Relaxed structures from a DFT study of Cl substituting for Al at the coincidence interface of NiAl(110) with Si-terminated 3C-SiC(111)

They can include metastable forms and reference structures, such as a clean host or a free molecule. Learned potentials proposed many of the starting structures, and made any amorphous part.

A slab (Al59C56ClNi60Si56, net moment 12.5 μB), relaxed in r2SCAN with the first 48 atoms held:
232
Lattice="0 8.0993 0 -14.3177 0 0 0 0 33.24" pbc="T T F"
Si -14.271 0.016 14.029
Si -2.995 0.574 14.04
Si -0.983 2.911 14
Si -4.018 3.498 13.998
Si -13.252 5.197 14.044
Si -1.98 5.768 14.022
Si -5.034 6.35 14.031
Si -8.126 6.944 14.022
Si -6.059 1.154 14.105
Si -9.154 1.729 14.142
Si -12.248 2.318 14.051
Si -7.07 4.089 14.058
Si -10.185 4.643 14.057
Si -11.228 7.547 14.056
C -2.678 2.324 14.635
C -5.705 2.917 14.592
C -0.622 4.632 14.622
C -3.672 5.217 14.618
C -12.92 6.954 14.571
C -1.64 7.537 14.625
C -4.682 0.003 14.721
C -10.888 1.192 14.744
C -13.958 1.771 14.692
C -8.787 3.513 14.713
C -11.867 4.051 14.686
C -6.752 5.821 14.674
C -9.829 6.373 14.699
C -7.776 0.564 14.789
Al -10.721 2.905 16.445
Ni -0.546 0.825 16.458
Ni -3.714 1.017 16.47
Al -13.605 2.851 16.503
Al -2.242 3.004 16.506
Al -5.167 3.062 16.527
Ni -9.293 4.966 16.465
Al -13.447 6.874 16.506
Al -2.092 6.977 16.52
Al -7.948 3.015 16.563
Ni -12.108 4.766 16.646
Ni -0.666 4.854 16.634
Ni -3.642 5.084 16.633
Ni -6.503 5.178 16.638
Al -10.624 6.894 16.598
Al -7.863 7.052 16.592
Al -5.022 7.127 16.579
Ni -11.882 0.852 16.651
Ni -6.678 0.978 16.685
Ni -9.283 0.918 16.761
Cl -7.151 4.005 4.447
Si -3.041 0.544 6.499
Si -6.112 1.127 6.516
Si -9.177 1.707 6.524
Si -12.239 2.284 6.514
Si -0.993 2.858 6.503
Si -4.068 3.437 6.507
Si -7.134 4.019 6.521
Si -10.195 4.599 6.525
Si -13.256 5.174 6.51
Si -2.014 5.752 6.497
Si -5.088 6.335 6.505
Si -8.156 6.917 6.518
Si -11.217 7.494 6.515
Si -14.284 8.065 6.503
C -7.808 0.558 7.124
C -10.873 1.137 7.128
C -13.941 1.709 7.107
C -2.698 2.288 7.101
C -5.777 2.878 7.114
C -8.817 3.452 7.127
C -11.891 4.025 7.125
C -0.643 4.603 7.099
C -3.718 5.184 7.096
C -6.789 5.753 7.109
C -9.851 6.344 7.124
C -12.916 6.919 7.113
C -1.67 7.495 7.099
C -4.742 8.077 7.108
Si -7.803 0.566 9.029
Si -10.87 1.142 9.028
Si -13.94 1.716 9.009
Si -2.695 2.296 9.004
Si -5.763 2.876 9.022
Si -8.824 3.454 9.034
Si -11.888 4.032 9.027
Si -0.64 4.611 9.003
Si -3.713 5.191 9.002
Si -6.781 5.771 9.014
Si -9.846 6.351 9.028
Si -12.912 6.925 9.016
Si -1.666 7.501 9.002
Si -4.737 8.082 9.01
C -12.569 0.569 9.635
C -1.327 1.146 9.614
C -4.397 1.724 9.626
C -13.591 3.458 9.623
C -2.342 4.041 9.605
C -5.413 4.623 9.625
C -8.479 5.201 9.642
C -11.542 5.778 9.64
C -0.294 6.355 9.62
C -3.367 6.933 9.617
C -6.436 7.512 9.631
C -9.501 8.096 9.649
C -7.46 2.303 9.66
C -10.52 2.881 9.655
Si -9.499 0.006 11.547
Si -12.573 0.575 11.53
Si -1.327 1.154 11.508
Si -4.392 1.73 11.528
Si -13.593 3.47 11.517
Si -2.339 4.053 11.498
Si -5.405 4.628 11.521
Si -8.472 5.2 11.536
Si -11.544 5.78 11.538
Si -0.29 6.361 11.521
Si -3.358 6.941 11.516
Si -6.425 7.522 11.53
Si -7.451 2.308 11.567
Si -10.518 2.886 11.56
C -14.276 0.018 12.13
C -3.024 0.584 12.136
C -0.978 2.897 12.111
C -4.033 3.479 12.105
C -13.238 5.202 12.132
C -1.989 5.793 12.116
C -5.059 6.376 12.135
C -8.129 6.952 12.147
C -6.09 1.148 12.179
C -9.153 1.736 12.214
C -12.229 2.316 12.158
C -7.105 4.06 12.153
C -10.169 4.632 12.162
C -11.192 7.531 12.159
Al -2.143 0.928 18.431
Ni -0.651 6.974 18.45
Al -13.553 0.882 18.497
Al -5.045 0.973 18.536
Ni -0.726 2.917 18.513
Ni -6.507 3.007 18.518
Ni -3.642 2.976 18.47
Al -2.147 4.974 18.547
Ni -12.1 6.946 18.512
Ni -3.562 7.026 18.526
Ni -12.131 2.876 18.552
Ni -9.329 2.941 18.55
Al -13.565 4.925 18.567
Al -10.697 4.938 18.577
Al -7.901 4.995 18.587
Al -5.04 5.017 18.584
Ni -9.274 7.005 18.614
Ni -6.457 7.056 18.615
Al -10.7 0.899 18.679
Al -7.894 0.952 18.7
Ni -3.566 0.916 20.496
Ni -0.715 0.934 20.481
Al -2.158 2.94 20.538
Al -2.125 7.005 20.54
Ni -12.178 0.932 20.6
Ni -6.43 0.908 20.629
Al -13.602 2.938 20.563
Al -10.729 2.949 20.617
Al -5.018 2.95 20.571
Al -7.872 2.96 20.618
Ni -12.162 4.963 20.58
Ni -9.302 4.976 20.607
Ni -6.439 4.983 20.606
Ni -3.573 4.971 20.582
Ni -0.712 4.969 20.564
Al -13.59 6.995 20.552
Al -10.735 6.986 20.624
Al -4.993 7.005 20.599
Ni -9.297 0.919 20.703
Al -7.868 6.993 20.652
Al -2.14 0.922 22.548
Al -13.623 0.922 22.578
Al -10.76 0.923 22.635
Al -4.975 0.923 22.59
Ni -6.43 2.941 22.641
Ni -12.186 2.951 22.628
Ni -3.562 2.956 22.6
Ni -0.718 2.953 22.604
Al -13.601 4.975 22.588
Al -10.725 4.973 22.633
Al -5.014 4.968 22.625
Al -2.138 4.972 22.585
Ni -12.188 7.005 22.623
Ni -3.557 6.987 22.616
Ni -0.717 6.991 22.592
Al -7.849 0.922 22.664
Ni -9.293 2.939 22.657
Al -7.868 4.968 22.653
Ni -9.294 7.004 22.675
Ni -6.428 6.99 22.668
Ni -12.197 0.924 24.621
Ni -9.317 0.92 24.623
Ni -6.399 0.919 24.618
Ni -3.55 0.922 24.596
Ni -0.722 0.924 24.592
Al -13.615 2.946 24.63
Al -10.756 2.949 24.633
Al -4.979 2.95 24.62
Al -2.138 2.946 24.62
Ni -12.192 4.966 24.606
Ni -3.55 4.975 24.607
Ni -0.714 4.966 24.606
Al -13.614 6.995 24.625
Al -10.763 6.993 24.636
Al -4.973 6.996 24.632
Al -2.13 6.997 24.622
Al -7.861 2.962 24.707
Ni -9.291 4.972 24.676
Ni -6.44 4.978 24.678
Al -7.864 6.981 24.722
Ni -9.414 2.906 26.538
Ni -6.313 2.911 26.537
Ni -0.72 2.948 26.547
Ni -3.543 2.952 26.545
Ni -9.422 7.037 26.544
Ni -6.308 7.042 26.546
Ni -0.711 6.996 26.546
Ni -12.2 2.944 26.551
Ni -12.204 6.996 26.552
Ni -3.536 6.996 26.551
Al -13.617 0.922 26.741
Al -7.862 0.923 26.697
Al -2.133 0.924 26.736
Al -13.609 4.97 26.736
Al -10.768 4.971 26.719
Al -4.972 4.973 26.721
Al -2.13 4.973 26.734
Al -10.769 0.923 26.752
Al -4.962 0.927 26.751

A slab (Al59C56ClNi60Si56, net moment 13.5 μB), relaxed in r2SCAN with the first 48 atoms held:
232
Lattice="0 8.0993 0 -14.3177 0 0 0 0 33.24" pbc="T T F"
Si -14.271 0.016 14.029
Si -2.995 0.574 14.04
Si -0.983 2.911 14
Si -4.018 3.498 13.998
Si -13.252 5.197 14.044
Si -1.98 5.768 14.022
Si -5.034 6.35 14.031
Si -8.126 6.944 14.022
Si -6.059 1.154 14.105
Si -9.154 1.729 14.142
Si -12.248 2.318 14.051
Si -7.07 4.089 14.058
Si -10.185 4.643 14.057
Si -11.228 7.547 14.056
C -2.678 2.324 14.635
C -5.705 2.917 14.592
C -0.622 4.632 14.622
C -3.672 5.217 14.618
C -12.92 6.954 14.571
C -1.64 7.537 14.625
C -4.682 0.003 14.721
C -10.888 1.192 14.744
C -13.958 1.771 14.692
C -8.787 3.513 14.713
C -11.867 4.051 14.686
C -6.752 5.821 14.674
C -9.829 6.373 14.699
C -7.776 0.564 14.789
Al -10.721 2.905 16.445
Ni -0.546 0.825 16.458
Ni -3.714 1.017 16.47
Al -13.605 2.851 16.503
Al -2.242 3.004 16.506
Al -5.167 3.062 16.527
Ni -9.293 4.966 16.465
Al -13.447 6.874 16.506
Al -2.092 6.977 16.52
Al -7.948 3.015 16.563
Ni -12.108 4.766 16.646
Ni -0.666 4.854 16.634
Ni -3.642 5.084 16.633
Ni -6.503 5.178 16.638
Al -10.624 6.894 16.598
Al -7.863 7.052 16.592
Al -5.022 7.127 16.579
Ni -11.882 0.852 16.651
Ni -6.678 0.978 16.685
Ni -9.283 0.918 16.761
Si -3.042 0.544 6.5
Si -6.113 1.128 6.512
Si -9.175 1.708 6.521
Si -12.237 2.284 6.515
Si -0.993 2.858 6.503
Si -4.07 3.438 6.506
Si -7.136 4.019 6.519
Si -10.193 4.599 6.524
Si -13.256 5.174 6.51
Si -2.016 5.751 6.498
Si -5.09 6.333 6.503
Si -8.154 6.916 6.517
Si -11.215 7.493 6.516
Si -14.284 8.065 6.504
C -7.809 0.558 7.125
C -10.872 1.135 7.125
C -13.941 1.709 7.105
C -2.697 2.289 7.098
C -5.767 2.869 7.119
C -8.83 3.448 7.134
C -11.891 4.025 7.123
C -0.644 4.603 7.098
C -3.719 5.183 7.097
C -6.787 5.764 7.114
C -9.85 6.344 7.125
C -12.915 6.918 7.112
C -1.67 7.495 7.097
C -4.742 8.076 7.104
Si -7.803 0.566 9.028
Si -10.869 1.142 9.027
Si -13.94 1.716 9.009
Si -2.695 2.296 9.003
Si -5.763 2.875 9.024
Si -8.824 3.454 9.037
Si -11.888 4.032 9.027
Si -0.64 4.611 9.002
Si -3.714 5.191 9.002
Si -6.781 5.771 9.017
Si -9.845 6.351 9.027
Si -12.912 6.924 9.015
Si -1.667 7.501 9.002
Si -4.737 8.082 9.008
C -12.569 0.569 9.634
C -1.327 1.146 9.613
C -4.396 1.723 9.628
C -13.592 3.457 9.622
C -2.342 4.041 9.605
C -5.414 4.623 9.625
C -8.479 5.201 9.642
C -11.542 5.778 9.64
C -0.294 6.355 9.619
C -3.367 6.933 9.616
C -6.436 7.513 9.634
C -9.501 8.096 9.649
C -7.46 2.303 9.659
C -10.522 2.88 9.658
Si -9.499 0.006 11.547
Si -12.573 0.575 11.53
Si -1.327 1.154 11.507
Si -4.392 1.73 11.529
Si -13.593 3.47 11.517
Si -2.339 4.053 11.498
Si -5.405 4.628 11.521
Si -8.472 5.2 11.536
Si -11.544 5.78 11.538
Si -0.29 6.361 11.52
Si -3.358 6.941 11.515
Si -6.425 7.523 11.53
Si -7.451 2.308 11.567
Si -10.519 2.886 11.561
C -14.276 0.018 12.129
C -3.024 0.584 12.137
C -0.978 2.897 12.111
C -4.033 3.479 12.106
C -13.238 5.202 12.132
C -1.99 5.793 12.116
C -5.059 6.376 12.135
C -8.129 6.952 12.147
C -6.089 1.149 12.18
C -9.153 1.736 12.214
C -12.23 2.316 12.158
C -7.105 4.06 12.154
C -10.169 4.632 12.162
C -11.192 7.531 12.159
Al -2.145 0.929 18.43
Ni -0.651 6.974 18.448
Al -13.55 0.883 18.497
Al -5.047 0.972 18.537
Ni -0.726 2.917 18.511
Ni -6.508 3.005 18.518
Ni -3.644 2.976 18.472
Al -2.149 4.974 18.546
Ni -12.099 6.945 18.51
Ni -3.564 7.026 18.523
Ni -12.128 2.876 18.555
Ni -9.327 2.94 18.55
Al -13.563 4.925 18.566
Al -10.696 4.937 18.574
Al -7.901 4.995 18.585
Al -5.041 5.017 18.582
Ni -9.272 7.004 18.616
Ni -6.459 7.055 18.618
Al -10.699 0.899 18.68
Al -7.894 0.951 18.702
Ni -3.573 0.917 20.498
Ni -0.716 0.939 20.476
Al -2.161 2.942 20.535
Al -13.589 6.998 20.542
Al -2.126 7.008 20.53
Ni -12.169 0.934 20.605
Ni -6.432 0.909 20.635
Al -13.598 2.94 20.56
Al -10.725 2.949 20.619
Al -7.872 2.96 20.624
Al -5.022 2.95 20.572
Ni -12.155 4.966 20.578
Ni -9.299 4.975 20.599
Ni -6.442 4.982 20.598
Ni -3.581 4.974 20.582
Ni -0.712 4.97 20.558
Al -10.728 6.989 20.627
Al -5 7.008 20.601
Ni -9.294 0.919 20.708
Al -7.868 6.996 20.66
Al -2.14 0.926 22.536
Al -13.625 0.926 22.565
Al -4.985 0.929 22.605
Ni -12.176 2.952 22.633
Ni -6.427 2.951 22.645
Ni -3.572 2.959 22.605
Ni -0.719 2.957 22.594
Al -13.602 4.977 22.576
Al -10.723 4.98 22.633
Al -5.016 4.975 22.625
Al -2.138 4.974 22.573
Ni -12.19 7.011 22.605
Ni -3.556 6.992 22.598
Ni -0.718 6.994 22.576
Al -10.749 0.929 22.65
Al -7.849 0.934 22.68
Ni -9.296 2.948 22.662
Al -7.868 4.971 22.652
Ni -9.287 7.019 22.695
Ni -6.436 7.004 22.687
Ni -12.22 0.924 24.605
Ni -3.529 0.923 24.58
Ni -0.722 0.922 24.579
Al -13.621 2.947 24.616
Al -2.133 2.947 24.607
Al -4.981 2.953 24.641
Ni -12.208 4.965 24.593
Ni -3.535 4.975 24.596
Ni -0.715 4.966 24.595
Al -13.619 6.994 24.607
Al -10.781 6.996 24.624
Al -4.956 7 24.62
Al -2.126 6.996 24.605
Ni -9.298 0.928 24.676
Ni -6.419 0.928 24.672
Al -10.755 2.953 24.654
Al -7.86 2.97 24.707
Ni -9.3 4.981 24.676
Ni -6.43 4.986 24.677
Al -7.863 6.958 24.735
Ni -12.239 2.936 26.549
Ni -3.505 2.944 26.543
Ni -0.719 2.941 26.54
Ni -12.226 6.984 26.543
Ni -9.455 7.03 26.538
Ni -6.273 7.035 26.541
Ni -3.514 6.984 26.543
Ni -0.712 6.988 26.533
Ni -9.44 2.913 26.59
Ni -6.288 2.918 26.589
Al -7.863 0.817 26.735
Al -13.63 0.912 26.739
Al -10.817 0.908 26.716
Al -4.914 0.912 26.716
Al -2.12 0.913 26.736
Al -13.619 4.965 26.734
Al -10.793 4.963 26.704
Al -4.948 4.965 26.707
Al -2.12 4.966 26.732
Cl -7.862 2.569 28.315
